Relaxed surfaces of ThZr2Sb3Ir3 (Imm2)

Miller indices refer to the conventional cell with roughly a = 4.6 Å, b = 13.7 Å, c = 6.4 Å. A slab's termination, or an adsorbate's site, needn't be the most stable one. Unless it was free, the lattice is the bulk crystal's, which may come from another functional.

A (010) slab (6 Ir, 6 Sb, 2 Th and 4 Zr atoms), relaxed in r2SCAN+rVV10 with the first 6 atoms held:
18
Lattice="4.5482 0 0 0 6.4788 0 0 0 27.0455" pbc="T T F"
Sb 0 3.195 12.384
Ir 2.274 4.708 12.384
Th 0 6.455 12.384
Ir 0 1.667 14.742
Zr 2.274 3.251 14.662
Sb 2.274 0.044 14.75
Sb 0 3.206 7.703
Zr 0 6.447 7.939
Ir 2.274 4.904 8.072
Sb 2.274 0.092 10.044
Ir 0 1.619 10.017
Zr 2.274 3.279 10.056
Zr 0 0.026 16.949
Sb 0 3.339 16.853
Ir 2.274 4.862 16.901
Ir 0 1.683 18.911
Sb 2.274 0.021 19.24
Th 2.274 3.293 19.317

A (100) slab (15 Ir, 15 Sb, 5 Th and 10 Zr atoms), relaxed in r2SCAN+rVV10:
45
Lattice="6.4788 0 0 0 13.7031 0 0 0 24.7165" pbc="T T F"
Sb 3.364 4.45 7.625
Sb 3.364 9.253 7.625
Th 6.466 0 7.678
Sb 3.21 0 7.784
Zr 0.015 4.575 7.961
Ir 1.44 6.852 7.984
Zr 0.015 9.128 7.961
Ir 1.588 2.347 8.083
Ir 1.588 11.356 8.083
Th 3.158 6.852 9.943
Ir 4.844 0 10.024
Zr 3.235 2.294 10.072
Sb 6.436 2.298 10.111
Ir 4.954 4.508 10.112
Ir 4.954 9.195 10.112
Zr 3.235 11.409 10.072
Sb 6.436 11.405 10.111
Sb 6.374 6.852 10.159
Th 0.014 0 12.358
Sb 3.241 0 12.358
Ir 1.671 2.353 12.358
Sb 3.275 4.536 12.358
Zr 0.044 4.553 12.358
Ir 1.505 6.852 12.358
Zr 0.044 9.15 12.358
Sb 3.275 9.167 12.358
Ir 1.671 11.35 12.358
Zr 3.235 2.294 14.645
Sb 6.436 2.298 14.606
Ir 4.954 4.508 14.605
Sb 6.374 6.852 14.557
Ir 4.954 9.195 14.605
Zr 3.235 11.409 14.645
Sb 6.436 11.405 14.606
Ir 4.844 0 14.692
Th 3.158 6.852 14.773
Ir 1.588 2.347 16.634
Ir 1.588 11.356 16.634
Ir 1.44 6.852 16.732
Zr 0.015 4.575 16.756
Zr 0.015 9.128 16.756
Sb 3.21 0 16.932
Th 6.466 0 17.038
Sb 3.364 4.45 17.092
Sb 3.364 9.253 17.092

A (132) slab (15 Ir, 15 Sb, 5 Th and 10 Zr atoms), relaxed in r2SCAN+rVV10 with the first 9 atoms held:
45
Lattice="7.9126 0 0 0.038 11.1678 0 0 0 24.9381" pbc="T T F"
Ir 6.677 6.588 12.38
Ir 3.881 2.751 12.482
Th 6.615 3.723 12.469
Sb 3.884 5.545 12.476
Zr 1.333 7.425 12.491
Sb 6.643 9.319 12.455
Zr 3.994 11.148 12.497
Sb 1.377 1.822 12.559
Ir 1.397 10.196 12.556
Sb 1.35 2.015 7.691
Th 1.363 7.435 7.774
Sb 6.384 9.274 7.788
Sb 4 5.523 7.872
Zr 6.588 3.719 8.084
Ir 1.527 10.22 8.101
Zr 3.982 11.165 8.08
Ir 4.007 2.736 8.198
Ir 6.621 6.458 8.178
Ir 0.03 2.874 10.127
Th 0.099 11.136 10.08
Sb 5.26 1.799 10.248
Zr 2.664 3.687 10.181
Sb 0.124 5.602 10.2
Ir 2.654 6.509 10.218
Zr 5.326 7.408 10.195
Ir 5.204 10.23 10.246
Sb 2.751 9.195 10.296
Sb 5.311 1.797 14.739
Ir 2.58 6.5 14.734
Sb 2.708 9.273 14.699
Ir 5.295 10.302 14.74
Ir 0.014 2.751 14.813
Zr 2.68 3.669 14.792
Sb 0.154 5.48 14.761
Zr 0.058 11.122 14.794
Th 5.377 7.384 14.873
Ir 4.01 2.807 16.79
Ir 1.381 10.15 16.779
Zr 6.597 3.7 16.904
Ir 6.776 6.387 16.864
Zr 1.369 7.407 16.899
Sb 1.22 1.896 17.138
Sb 3.859 5.561 17.239
Th 3.977 11.159 17.162
Sb 6.718 9.304 17.274

A (031) slab (9 Ir, 9 Sb, 3 Th and 6 Zr atoms), relaxed in r2SCAN+rVV10 with the first 9 atoms held:
27
Lattice="4.5482 0 0 2.2741 11.8906 0 0 0 25.0067" pbc="T T F"
Sb 4.548 0.1 11.543
Sb 4.548 7.906 11.56
Sb 2.274 3.968 11.678
Ir 2.274 9.143 12.431
Ir 2.274 1.42 12.485
Ir 4.548 5.299 12.606
Th 4.548 10.57 13.438
Zr 4.548 2.669 13.463
Zr 2.274 6.64 13.453
Sb 2.274 6.833 7.909
Sb 4.548 2.514 7.971
Sb 4.548 10.646 8.147
Ir 2.274 3.772 8.791
Ir 4.548 8.058 8.823
Ir 4.548 0.011 8.896
Th 4.548 5.274 9.642
Zr 2.274 1.353 9.743
Zr 2.274 9.284 9.739
Sb 2.274 1.39 15.318
Sb 4.548 5.311 15.294
Sb 2.274 9.21 15.393
Ir 4.548 2.664 16.196
Ir 2.274 6.622 16.206
Ir 4.548 10.582 16.31
Zr 4.548 0.007 16.947
Zr 4.548 7.934 16.98
Th 2.274 4.003 17.363

A (001) slab (12 Ir, 12 Sb, 4 Th and 8 Zr atoms), relaxed in r2SCAN+rVV10 with the first 15 atoms held:
36
Lattice="4.5482 0 0 0 13.7031 0 0 0 28.3798" pbc="T T F"
Th 0 0 12.598
Zr 0 4.574 12.634
Sb 2.274 6.852 12.578
Zr 0 9.129 12.634
Sb 2.274 2.366 12.667
Sb 2.274 11.337 12.667
Ir 0 6.852 14.091
Ir 0 2.358 14.289
Ir 0 11.345 14.289
Sb 0 0 15.817
Th 2.274 6.852 15.837
Zr 2.274 2.278 15.873
Sb 0 4.485 15.906
Sb 0 9.218 15.906
Zr 2.274 11.426 15.873
Ir 0 2.358 8.202
Ir 0 11.345 8.202
Sb 0 0 9.245
Th 2.274 6.852 9.279
Zr 2.274 2.295 9.487
Sb 0 4.614 9.464
Sb 0 9.089 9.464
Zr 2.274 11.408 9.487
Ir 2.274 0 10.924
Ir 2.274 4.586 11.084
Ir 2.274 9.117 11.084
Ir 2.274 0 17.382
Ir 2.274 4.515 17.477
Ir 2.274 9.188 17.477
Zr 0 4.549 19.008
Zr 0 9.154 19.008
Sb 2.274 2.331 19.123
Sb 2.274 6.852 19.134
Sb 2.274 11.372 19.123
Th 0 0 19.15
Ir 0 6.852 20.245

A (101) slab (9 Ir, 9 Sb, 3 Th and 6 Zr atoms), relaxed in r2SCAN+rVV10 with the first 9 atoms held:
27
Lattice="7.9126 0 0 -3.953 6.8544 0 0 0 24.9658" pbc="T T F"
Th 1.317 2.28 11.533
Zr 5.254 4.543 11.553
Zr 1.31 6.821 11.553
Ir 2.686 4.649 12.39
Ir 6.496 2.261 12.504
Ir -1.287 6.757 12.504
Sb 3.992 2.179 13.433
Sb -0.107 4.546 13.433
Sb 3.959 6.853 13.382
Th 3.95 6.837 7.62
Zr 3.936 2.253 8.049
Zr -0.015 4.536 8.049
Ir 1.311 2.269 8.687
Ir 5.279 4.52 8.803
Ir 1.278 6.831 8.803
Sb 2.663 4.61 9.638
Sb 6.518 2.246 9.685
Sb -1.31 6.769 9.685
Zr 6.571 2.239 15.282
Th 2.614 4.524 15.261
Zr -1.343 6.811 15.282
Ir 0.02 0.034 16.136
Ir 3.988 2.157 16.153
Ir -0.124 4.532 16.153
Sb 1.271 2.2 16.97
Sb 5.291 4.526 16.975
Sb 1.278 6.844 16.975

A (130) slab (12 Ir, 12 Sb, 4 Th and 8 Zr atoms), relaxed in r2SCAN+rVV10 with the first 15 atoms held:
36
Lattice="6.4788 0 0 -3.2394 9.6689 0 0 0 28.616" pbc="T T F"
Sb 3.284 3.178 12.638
Zr 3.251 0.009 12.692
Zr 0.012 3.241 12.701
Sb -0.044 6.46 12.697
Th 3.215 6.46 12.697
Sb 0.044 0.072 12.755
Ir 4.906 1.58 14.256
Ir 1.469 4.855 14.308
Ir -1.573 8.13 14.36
Zr 0.012 0.032 15.924
Sb -0.044 3.25 15.919
Th 3.215 3.25 15.919
Zr 0.012 6.469 15.915
Sb 0.044 9.638 15.861
Sb 3.284 6.532 15.978
Ir 4.829 1.812 8.356
Ir -1.561 7.89 8.362
Th 6.471 0 9.336
Sb 3.154 6.239 9.377
Sb 3.225 0.041 9.471
Sb 0.138 3.387 9.489
Zr 3.209 3.26 9.563
Zr 0.044 6.421 9.583
Ir -1.569 4.781 11.13
Ir 1.491 8.099 11.122
Ir 1.664 1.644 11.164
Ir 1.512 1.604 17.501
Ir -1.609 4.962 17.527
Ir 1.68 8.046 17.458
Zr 0.048 3.292 19.016
Zr 3.244 6.501 19.021
Sb 0.066 6.412 19.156
Sb -3.178 9.581 19.166
Th 0.005 9.662 19.239
Sb 3.166 3.469 19.289
Ir 4.923 1.739 20.188

A (010) slab (6 Ir, 6 Sb, 2 Th and 4 Zr atoms), relaxed in r2SCAN+rVV10:
18
Lattice="4.5482 0 0 0 6.4788 0 0 0 27.2045" pbc="T T F"
Sb 2.274 6.408 7.606
Zr 2.274 3.254 8.039
Ir 0 1.769 8.071
Th 0 0.043 10.059
Ir 2.274 4.685 10.245
Sb 0 3.273 10.276
Sb 2.274 0.001 12.51
Ir 0 1.64 12.527
Zr 2.274 3.209 12.498
Sb 0 3.241 14.695
Ir 2.274 4.879 14.677
Zr 0 6.448 14.707
Sb 2.274 0.033 16.929
Ir 0 1.446 16.96
Th 2.274 3.283 17.146
Ir 2.274 5.008 19.134
Zr 0 0.015 19.166
Sb 0 3.169 19.599

A (100) slab (24 Ir, 24 Sb, 8 Th and 16 Zr atoms), relaxed in r2SCAN+rVV10 with the first 18 atoms held:
72
Lattice="6.4788 0 0 0 13.7031 0 0 0 31.5388" pbc="T T F"
Ir 4.708 0 14.632
Zr 3.251 2.278 14.632
Sb 0.044 2.366 14.632
Ir 4.906 4.494 14.632
Th 3.215 6.852 14.632
Sb 6.434 6.852 14.632
Ir 4.906 9.209 14.632
Sb 0.044 11.337 14.632
Zr 3.251 11.426 14.632
Sb 3.195 0 16.906
Th 6.455 0 16.906
Ir 1.667 2.358 16.906
Sb 3.284 4.485 16.906
Zr 0.012 4.574 16.906
Ir 1.469 6.852 16.906
Zr 0.012 9.129 16.906
Sb 3.284 9.218 16.906
Ir 1.667 11.345 16.906
Sb 3.372 4.449 7.626
Sb 3.372 9.254 7.626
Th 0.002 0 7.687
Sb 3.226 0 7.783
Zr 0.022 4.57 7.963
Ir 1.443 6.852 7.98
Zr 0.022 9.133 7.963
Ir 1.595 2.346 8.085
Ir 1.595 11.357 8.085
Th 3.158 6.852 9.943
Ir 4.851 0 10.038
Zr 3.242 2.292 10.069
Sb 6.447 2.295 10.124
Ir 4.956 4.505 10.117
Sb 6.374 6.852 10.15
Ir 4.956 9.198 10.117
Zr 3.242 11.411 10.069
Sb 6.447 11.408 10.124
Sb 3.222 0 12.325
Sb 3.28 4.51 12.347
Ir 1.489 6.852 12.349
Sb 3.28 9.193 12.347
Th 0.001 0 12.392
Ir 1.673 2.356 12.37
Zr 0.029 4.565 12.371
Zr 0.029 9.138 12.371
Ir 1.673 11.348 12.37
Th 3.24 6.852 19.147
Ir 4.729 0 19.19
Sb 0.041 2.342 19.192
Zr 3.268 2.286 19.168
Ir 4.912 4.496 19.168
Sb 6.461 6.852 19.214
Ir 4.912 9.207 19.168
Sb 0.041 11.361 19.192
Zr 3.268 11.417 19.168
Sb 3.134 0 21.389
Ir 1.716 2.346 21.421
Sb 3.208 4.557 21.415
Sb 3.208 9.146 21.415
Ir 1.716 11.357 21.421
Zr 0.002 4.56 21.47
Ir 1.612 6.852 21.501
Zr 0.002 9.143 21.47
Th 6.398 0 21.596
Ir 4.834 4.505 23.454
Ir 4.834 9.198 23.454
Ir 4.683 0 23.559
Zr 3.261 2.282 23.576
Zr 3.261 11.421 23.576
Sb 6.465 6.852 23.756
Sb 0.133 2.403 23.913
Th 3.241 6.852 23.852
Sb 0.133 11.3 23.913
